Relaxed structures from a DFT study of the reaction Be (adatom) + In (top layer) → Be (top layer) + In (adatom) (an adatom's exchange into the top layer) on clean InAs(110)

They can include metastable forms and reference structures, such as a clean host or a free molecule. Learned potentials proposed many of the starting structures, and made any amorphous part.

A slab (As30BeH12In30), relaxed in r2SCAN+rVV10 with the first 24 atoms held:
73
Lattice="12.9031 0 0 0 12.1652 0 0 0 22.5" pbc="T T F"
H 0 1.01 6
H 4.301 1.01 6
H 8.602 1.01 6
H 0 7.093 6
H 4.301 7.093 6
H 8.602 7.093 6
H 2.151 3.679 6.18
H 6.452 3.679 6.18
H 10.753 3.679 6.18
H 2.151 9.761 6.18
H 6.452 9.761 6.18
H 10.753 9.761 6.18
In 0 0 7.429
In 4.301 0 7.429
In 8.602 0 7.429
As 2.151 4.562 7.429
As 6.452 4.562 7.429
As 10.753 4.562 7.429
In 0 6.083 7.429
In 4.301 6.083 7.429
In 8.602 6.083 7.429
As 2.151 10.645 7.429
As 6.452 10.645 7.429
As 10.753 10.645 7.429
In 6.442 2.928 9.506
In 10.772 2.945 9.531
In 2.155 2.962 9.543
In 2.13 9.033 9.535
In 6.442 9.024 9.53
In 10.771 9.042 9.544
As 0.016 1.421 9.607
As 4.291 1.413 9.61
As 8.608 1.425 9.623
As 4.288 7.513 9.605
As 8.609 7.528 9.591
As 12.899 7.494 9.622
As 6.453 4.479 11.639
As 2.145 4.435 11.733
As 10.79 4.482 11.677
In 4.274 5.981 11.726
In 8.625 5.979 11.694
As 6.41 10.489 11.737
As 10.774 10.521 11.749
In 0.034 12.04 11.717
In 4.256 12.022 11.717
In 8.576 11.982 11.692
In 0.041 6.041 11.816
As 2.14 10.446 11.767
In 6.352 2.909 13.737
As 4.214 1.414 13.841
As 8.662 7.642 13.762
As 0.022 1.428 13.856
As 8.607 1.442 13.911
In 10.829 3.007 13.852
As 4.308 7.434 13.932
In 2.097 3.058 14.022
In 2.07 8.92 14
In 6.418 9.023 13.973
In 10.95 9.008 13.954
As 0.012 7.287 14.105
In 8.634 5.736 15.451
In 4.294 11.616 15.547
In 4.167 5.376 15.562
In 8.622 11.535 15.555
In 0.026 11.633 15.572
Be 8.46 3.038 15.683
As 6.57 4.232 16.099
As 10.376 3.995 16.249
As 2.161 10.317 16.275
As 6.439 10.32 16.284
As 10.793 10.316 16.276
As 2.119 4.143 16.382
In 0.001 6.084 16.771

A slab (As30BeH12In30), relaxed in r2SCAN+rVV10 with the first 24 atoms held:
73
Lattice="12.9031 0 0 0 12.1652 0 0 0 22.5" pbc="T T F"
H 0 1.01 6
H 4.301 1.01 6
H 8.602 1.01 6
H 0 7.093 6
H 4.301 7.093 6
H 8.602 7.093 6
H 2.151 3.679 6.18
H 6.452 3.679 6.18
H 10.753 3.679 6.18
H 2.151 9.761 6.18
H 6.452 9.761 6.18
H 10.753 9.761 6.18
In 0 0 7.429
In 4.301 0 7.429
In 8.602 0 7.429
As 2.151 4.562 7.429
As 6.452 4.562 7.429
As 10.753 4.562 7.429
In 0 6.083 7.429
In 4.301 6.083 7.429
In 8.602 6.083 7.429
As 2.151 10.645 7.429
As 6.452 10.645 7.429
As 10.753 10.645 7.429
In 2.145 2.944 9.534
In 10.74 2.957 9.534
In 2.172 9.031 9.529
In 6.452 9.033 9.54
In 10.758 9.017 9.526
As 4.307 1.434 9.608
As 8.591 1.436 9.592
As 12.886 1.436 9.597
In 6.446 2.971 9.572
As 0.015 7.517 9.591
As 4.314 7.498 9.606
As 8.6 7.498 9.621
As 2.126 4.441 11.714
As 10.747 4.425 11.734
In 4.271 5.962 11.726
In 8.598 5.959 11.744
In 12.88 5.979 11.695
As 6.47 10.503 11.739
As 10.769 10.472 11.729
As 2.157 10.59 11.662
In 8.638 12.004 11.655
In 4.34 12.08 11.736
In 12.885 12.066 11.707
As 6.437 4.438 11.805
As 8.667 1.387 13.764
As 4.188 7.604 13.772
As 12.873 7.567 13.807
As 0.067 1.429 13.857
As 4.32 1.464 13.893
As 8.535 7.443 13.944
In 2.082 9.149 13.869
In 6.527 2.912 14.011
In 10.81 2.925 13.952
In 2.19 3.033 13.969
In 6.389 9.035 13.983
In 10.678 9.019 13.983
In 0.082 5.596 15.473
In 8.59 11.651 15.531
In 8.827 5.438 15.598
In 4.282 11.628 15.562
In 12.88 11.627 15.559
In 4.082 6.002 15.802
As 10.97 4.219 16.269
As 2.161 4.323 16.269
As 2.13 10.322 16.25
As 10.724 10.346 16.281
As 6.444 10.357 16.282
As 7.291 3.494 16.516
Be 6.035 5.094 16.658

A slab (As30BeH12In30), relaxed in r2SCAN+rVV10 with the first 24 atoms held:
73
Lattice="12.9031 0 0 0 12.1652 0 0 0 22.5" pbc="T T F"
H 0 1.01 6
H 4.301 1.01 6
H 8.602 1.01 6
H 0 7.093 6
H 4.301 7.093 6
H 8.602 7.093 6
H 2.151 3.679 6.18
H 6.452 3.679 6.18
H 10.753 3.679 6.18
H 2.151 9.761 6.18
H 6.452 9.761 6.18
H 10.753 9.761 6.18
In 0 0 7.429
In 4.301 0 7.429
In 8.602 0 7.429
As 2.151 4.562 7.429
As 6.452 4.562 7.429
As 10.753 4.562 7.429
In 0 6.083 7.429
In 4.301 6.083 7.429
In 8.602 6.083 7.429
As 2.151 10.645 7.429
As 6.452 10.645 7.429
As 10.753 10.645 7.429
In 2.142 2.951 9.53
In 6.46 2.952 9.531
In 10.753 2.955 9.545
In 2.149 9.022 9.526
In 6.453 9.021 9.526
In 10.754 9.045 9.545
As 0 1.423 9.611
As 4.302 1.441 9.589
As 8.603 1.424 9.607
As 4.301 7.499 9.623
As 8.61 7.507 9.61
As 12.897 7.508 9.61
As 2.134 4.417 11.72
As 6.471 4.418 11.718
As 10.755 4.409 11.75
In 4.301 5.916 11.72
In 8.613 5.961 11.723
In 12.896 5.962 11.725
As 2.158 10.515 11.71
As 6.448 10.518 11.708
As 10.755 10.555 11.73
In 4.303 12.05 11.679
In 0.017 12.074 11.744
In 8.589 12.075 11.743
As 4.303 1.472 13.796
As 8.555 1.45 13.91
As 0.051 1.45 13.91
As 8.61 7.509 13.863
As 12.899 7.51 13.865
In 2.194 8.957 13.862
In 6.412 8.958 13.859
In 10.753 9.027 13.91
In 10.754 2.942 14
In 2.198 3.048 14.019
In 6.408 3.049 14.017
As 4.304 7.356 13.959
Be 4.306 5.594 15.365
In 8.637 11.586 15.542
In 12.874 11.585 15.542
In 4.304 11.68 15.462
In 0.101 5.52 15.577
In 8.507 5.52 15.578
As 2.461 4.536 16.16
As 6.148 4.535 16.159
As 2.206 10.314 16.191
As 6.403 10.313 16.189
As 10.755 4.302 16.27
As 10.754 10.264 16.282
In 4.305 8.146 16.97
